Relaxed surfaces of WAlO4 (C2/m)

Miller indices refer to the conventional cell with roughly a = 9.1 Å, b = 5.7 Å, c = 4.5 Å, beta = 92.3°. A slab's termination, or an adsorbate's site, needn't be the most stable one. Unless it was free, the lattice is the bulk crystal's, which may come from another functional.

A (20-1) slab (6 Al, 24 O and 6 W atoms), relaxed in r2SCAN:
36
Lattice="5.7198 0 0 -2.8599 6.3145 0 0 0 24.29" pbc="T T F"
O 0.811 0.288 7.334
O 0.81 6.144 7.537
O -0.661 4.28 8.631
O 2.282 4.28 8.631
O -0.621 1.907 8.711
O 2.242 1.907 8.711
W -0.734 6.22 8.698
W 2.356 6.22 8.697
Al 0.81 3.09 8.817
Al 3.67 3.037 8.999
O 3.671 0.006 10.078
O -2.049 6.302 10.205
O 0.811 3.198 10.608
O 3.67 3.159 10.807
Al 3.67 0.042 11.978
O 2.221 1.273 12.082
O 5.12 1.273 12.082
W -0.491 3.173 12.087
W 2.112 3.173 12.087
O -0.6 5.073 12.093
O 2.221 5.073 12.093
Al -2.049 6.305 12.196
O 3.67 3.187 13.368
O 0.811 3.148 13.567
O 3.671 0.045 13.97
O 0.811 0.026 14.097
Al 3.67 3.31 15.176
Al 0.81 3.257 15.358
W 2.356 0.127 15.478
W 4.985 0.127 15.477
O -0.661 2.066 15.543
O 2.282 2.066 15.544
O -0.621 4.439 15.464
O 2.242 4.439 15.463
O 0.81 0.202 16.638
O 0.811 6.059 16.841

A (20-1) slab with CO added as an adsorbate (12 Al, 1 C, 49 O and 12 W atoms), relaxed in r2SCAN with the first 42 atoms held:
74
Lattice="2.8599 6.3145 0 -8.5797 6.3145 0 0 0 24.29" pbc="T T F"
O -7.769 6.602 6.084
O -2.049 6.602 6.084
O -4.909 6.144 6.287
O 0.81 6.144 6.287
O -3.438 4.28 7.381
O -0.661 4.28 7.381
W -6.454 6.22 7.448
W -3.364 6.22 7.447
W -0.734 6.22 7.448
W 2.356 6.22 7.447
O -6.298 10.595 7.381
O -3.521 10.595 7.381
O -0.621 1.907 7.461
O -6.338 8.222 7.461
O -3.481 8.222 7.461
O -0.618 8.222 7.461
Al 0.81 3.09 7.567
Al -2.049 9.404 7.567
Al -2.049 3.037 7.749
Al -4.909 9.351 7.749
O -4.909 6.32 8.828
O 0.811 6.32 8.828
O -7.769 6.302 8.955
O -2.049 6.302 8.955
O 0.811 3.198 9.358
O -2.049 9.512 9.358
O -2.049 3.159 9.557
O -4.909 9.474 9.557
O -0.6 1.273 10.832
W -3.607 3.173 10.837
W -0.491 3.173 10.837
O -6.32 5.073 10.843
O -3.499 5.073 10.843
O -0.6 5.073 10.843
O 2.221 5.073 10.843
O -6.359 7.588 10.832
O -3.46 7.588 10.832
O -0.639 7.588 10.832
W -6.467 9.488 10.837
W -3.351 9.488 10.837
Al -7.769 6.305 10.946
Al -2.049 6.305 10.946
Al -4.91 6.356 10.727
Al 0.811 6.356 10.726
O -2.044 3.189 12.109
O -4.915 9.502 12.108
O 0.81 3.149 12.315
O -2.049 9.468 12.329
O -4.915 6.357 12.706
O 0.816 6.352 12.712
O -7.773 6.346 12.842
O -2.046 6.344 12.841
Al -2.039 3.307 13.907
Al -4.92 9.615 13.906
Al 0.811 3.248 14.106
O -3.456 4.447 14.188
O -0.616 4.438 14.215
W -6.226 6.427 14.216
W -3.597 6.431 14.21
W -0.499 6.441 14.217
W 2.125 6.435 14.223
Al -2.05 9.563 14.183
O -6.342 10.748 14.212
O -3.503 10.758 14.186
O -0.656 2.062 14.288
O -6.304 8.371 14.288
O -3.552 8.367 14.258
O -0.546 8.372 14.258
O -7.769 6.504 15.387
O -2.05 6.547 15.384
O -4.91 6.051 15.592
O 0.812 6.075 15.596
C -2.074 9.576 16.383
O -2.109 9.576 17.502

A (20-1) slab with CO added as an adsorbate (12 Al, 1 C, 49 O and 12 W atoms), relaxed in r2SCAN with the first 42 atoms held:
74
Lattice="2.8599 6.3145 0 -8.5797 6.3145 0 0 0 24.29" pbc="T T F"
O -7.769 6.602 6.084
O -2.049 6.602 6.084
O -4.909 6.144 6.287
O 0.81 6.144 6.287
O -3.438 4.28 7.381
O -0.661 4.28 7.381
W -6.454 6.22 7.448
W -3.364 6.22 7.447
W -0.734 6.22 7.448
W 2.356 6.22 7.447
O -6.298 10.595 7.381
O -3.521 10.595 7.381
O -0.621 1.907 7.461
O -6.338 8.222 7.461
O -3.481 8.222 7.461
O -0.618 8.222 7.461
Al 0.81 3.09 7.567
Al -2.049 9.404 7.567
Al -2.049 3.037 7.749
Al -4.909 9.351 7.749
O -4.909 6.32 8.828
O 0.811 6.32 8.828
O -7.769 6.302 8.955
O -2.049 6.302 8.955
O 0.811 3.198 9.358
O -2.049 9.512 9.358
O -2.049 3.159 9.557
O -4.909 9.474 9.557
O -0.6 1.273 10.832
W -3.607 3.173 10.837
W -0.491 3.173 10.837
O -6.32 5.073 10.843
O -3.499 5.073 10.843
O -0.6 5.073 10.843
O 2.221 5.073 10.843
O -6.359 7.588 10.832
O -3.46 7.588 10.832
O -0.639 7.588 10.832
W -6.467 9.488 10.837
W -3.351 9.488 10.837
Al -7.769 6.305 10.946
Al -2.049 6.305 10.946
Al -4.909 6.355 10.726
Al 0.811 6.356 10.728
O -2.047 3.189 12.113
O -4.912 9.504 12.113
O 0.81 3.148 12.315
O -2.049 9.468 12.324
O -4.913 6.357 12.708
O 0.815 6.354 12.716
O -7.773 6.341 12.845
O -2.046 6.34 12.844
Al -2.046 3.307 13.916
Al -4.912 9.619 13.915
Al 0.81 3.249 14.106
Al -2.049 9.561 14.148
O -3.473 4.442 14.205
O -0.619 4.436 14.212
W -6.222 6.431 14.218
W -3.598 6.434 14.214
W -0.503 6.438 14.222
W 2.126 6.435 14.226
O -6.339 10.747 14.215
O -3.486 10.754 14.207
O -0.659 2.062 14.291
O -6.299 8.372 14.284
O -3.534 8.37 14.264
O -0.564 8.374 14.27
O -7.769 6.507 15.388
O -2.049 6.522 15.386
O -4.908 6.092 15.602
O 0.809 6.063 15.594
O -2.05 9.518 16.434
C -2.053 9.541 17.564

A (20-1) slab (12 Al, 48 O and 12 W atoms), relaxed in r2SCAN with the first 42 atoms held:
72
Lattice="2.8599 6.3145 0 -8.5797 6.3145 0 0 0 24.29" pbc="T T F"
O -7.769 6.602 6.084
O -2.049 6.602 6.084
O -4.909 6.144 6.287
O 0.81 6.144 6.287
O -3.438 4.28 7.381
O -0.661 4.28 7.381
W -6.454 6.22 7.448
W -3.364 6.22 7.447
W -0.734 6.22 7.448
W 2.356 6.22 7.447
O -6.298 10.595 7.381
O -3.521 10.595 7.381
O -0.621 1.907 7.461
O -6.338 8.222 7.461
O -3.481 8.222 7.461
O -0.618 8.222 7.461
Al 0.81 3.09 7.567
Al -2.049 9.404 7.567
Al -2.049 3.037 7.749
Al -4.909 9.351 7.749
O -4.909 6.32 8.828
O 0.811 6.32 8.828
O -7.769 6.302 8.955
O -2.049 6.302 8.955
O 0.811 3.198 9.358
O -2.049 9.512 9.358
O -2.049 3.159 9.557
O -4.909 9.474 9.557
O -0.6 1.273 10.832
W -3.607 3.173 10.837
W -0.491 3.173 10.837
O -6.32 5.073 10.843
O -3.499 5.073 10.843
O -0.6 5.073 10.843
O 2.221 5.073 10.843
O -6.359 7.588 10.832
O -3.46 7.588 10.832
O -0.639 7.588 10.832
W -6.467 9.488 10.837
W -3.351 9.488 10.837
Al -7.769 6.305 10.946
Al -2.049 6.305 10.946
Al -4.909 6.356 10.728
Al 0.811 6.356 10.728
O -2.049 3.188 12.118
O -4.909 9.502 12.118
O 0.811 3.149 12.316
O -2.049 9.464 12.317
O -4.909 6.361 12.72
O 0.81 6.36 12.718
O -7.768 6.342 12.847
O -2.05 6.341 12.848
Al -2.05 3.31 13.926
Al -4.909 9.623 13.926
Al 0.811 3.256 14.108
Al -2.05 9.57 14.108
O -3.479 4.44 14.213
O -0.62 4.44 14.214
W -6.223 6.441 14.228
W -3.596 6.441 14.229
W -0.503 6.441 14.227
W 2.124 6.441 14.227
O -6.339 10.755 14.213
O -3.48 10.755 14.212
O -0.661 2.067 14.293
O -6.298 8.382 14.295
O -3.521 8.382 14.295
O -0.578 8.381 14.292
O -7.769 6.517 15.386
O -2.05 6.519 15.386
O -4.909 6.055 15.592
O 0.81 6.06 15.592

A (20-1) slab (12 Al, 48 O and 12 W atoms), relaxed in HSE06+D4 with the first 42 atoms held:
72
Lattice="2.8599 6.3145 0 -8.5797 6.3145 0 0 0 24.29" pbc="T T F"
O -7.769 6.602 6.084
O -2.049 6.602 6.084
O -4.909 6.144 6.287
O 0.81 6.144 6.287
O -3.438 4.28 7.381
O -0.661 4.28 7.381
W -6.454 6.22 7.448
W -3.364 6.22 7.447
W -0.734 6.22 7.448
W 2.356 6.22 7.447
O -6.298 10.595 7.381
O -3.521 10.595 7.381
O -0.621 1.907 7.461
O -6.338 8.222 7.461
O -3.481 8.222 7.461
O -0.618 8.222 7.461
Al 0.81 3.09 7.567
Al -2.049 9.404 7.567
Al -2.049 3.037 7.749
Al -4.909 9.351 7.749
O -4.909 6.32 8.828
O 0.811 6.32 8.828
O -7.769 6.302 8.955
O -2.049 6.302 8.955
O 0.811 3.198 9.358
O -2.049 9.512 9.358
O -2.049 3.159 9.557
O -4.909 9.474 9.557
O -0.6 1.273 10.832
W -3.607 3.173 10.837
W -0.491 3.173 10.837
O -6.32 5.073 10.843
O -3.499 5.073 10.843
O -0.6 5.073 10.843
O 2.221 5.073 10.843
O -6.359 7.588 10.832
O -3.46 7.588 10.832
O -0.639 7.588 10.832
W -6.467 9.488 10.837
W -3.351 9.488 10.837
Al -7.769 6.305 10.946
Al -2.049 6.305 10.946
Al -4.909 6.355 10.714
Al 0.811 6.355 10.714
O -2.049 3.19 12.095
O -4.909 9.504 12.095
O 0.811 3.148 12.294
O -2.049 9.463 12.294
O -4.909 6.362 12.695
O 0.811 6.362 12.695
O -7.769 6.339 12.828
O -2.049 6.339 12.828
Al -2.049 3.316 13.903
Al -4.909 9.63 13.903
Al 0.811 3.257 14.086
Al -2.049 9.572 14.086
O -3.481 4.442 14.176
O -0.617 4.442 14.176
W -6.219 6.445 14.189
W -3.599 6.445 14.189
W -0.5 6.445 14.189
W 2.121 6.445 14.189
O -6.341 10.756 14.176
O -3.477 10.756 14.176
O -0.664 2.068 14.255
O -6.295 8.382 14.255
O -3.523 8.382 14.255
O -0.575 8.382 14.255
O -7.769 6.521 15.334
O -2.049 6.521 15.334
O -4.909 6.061 15.542
O 0.811 6.061 15.542

A (20-1) slab with CO added as an adsorbate (12 Al, 1 C, 49 O and 12 W atoms), relaxed in HSE06+D4 with the first 42 atoms held:
74
Lattice="2.8599 6.3145 0 -8.5797 6.3145 0 0 0 24.29" pbc="T T F"
O -7.769 6.602 6.084
O -2.049 6.602 6.084
O -4.909 6.144 6.287
O 0.81 6.144 6.287
O -3.438 4.28 7.381
O -0.661 4.28 7.381
W -6.454 6.22 7.448
W -3.364 6.22 7.447
W -0.734 6.22 7.448
W 2.356 6.22 7.447
O -6.298 10.595 7.381
O -3.521 10.595 7.381
O -0.621 1.907 7.461
O -6.338 8.222 7.461
O -3.481 8.222 7.461
O -0.618 8.222 7.461
Al 0.81 3.09 7.567
Al -2.049 9.404 7.567
Al -2.049 3.037 7.749
Al -4.909 9.351 7.749
O -4.909 6.32 8.828
O 0.811 6.32 8.828
O -7.769 6.302 8.955
O -2.049 6.302 8.955
O 0.811 3.198 9.358
O -2.049 9.512 9.358
O -2.049 3.159 9.557
O -4.909 9.474 9.557
O -0.6 1.273 10.832
W -3.607 3.173 10.837
W -0.491 3.173 10.837
O -6.32 5.073 10.843
O -3.499 5.073 10.843
O -0.6 5.073 10.843
O 2.221 5.073 10.843
O -6.359 7.588 10.832
O -3.46 7.588 10.832
O -0.639 7.588 10.832
W -6.467 9.488 10.837
W -3.351 9.488 10.837
Al -7.769 6.305 10.946
Al -2.049 6.305 10.946
Al -4.909 6.354 10.71
Al 0.811 6.355 10.71
O -2.044 3.19 12.088
O -4.915 9.504 12.087
O 0.81 3.147 12.294
O -2.049 9.466 12.307
O -4.915 6.358 12.684
O 0.816 6.353 12.69
O -7.773 6.342 12.826
O -2.045 6.34 12.825
Al -2.04 3.313 13.885
Al -4.919 9.62 13.885
Al 0.811 3.249 14.083
O -3.461 4.448 14.155
O -0.613 4.439 14.182
W -6.222 6.429 14.179
W -3.601 6.434 14.174
W -0.495 6.444 14.18
W 2.12 6.438 14.186
O -3.554 8.366 14.223
O -0.544 8.371 14.224
Al -2.05 9.565 14.151
O -6.345 10.749 14.18
O -3.498 10.759 14.152
O -0.659 2.061 14.253
O -6.301 8.37 14.252
O -7.769 6.503 15.334
O -2.05 6.542 15.331
O -4.91 6.062 15.546
O 0.811 6.081 15.55
C -2.062 9.567 16.354
O -2.079 9.568 17.468
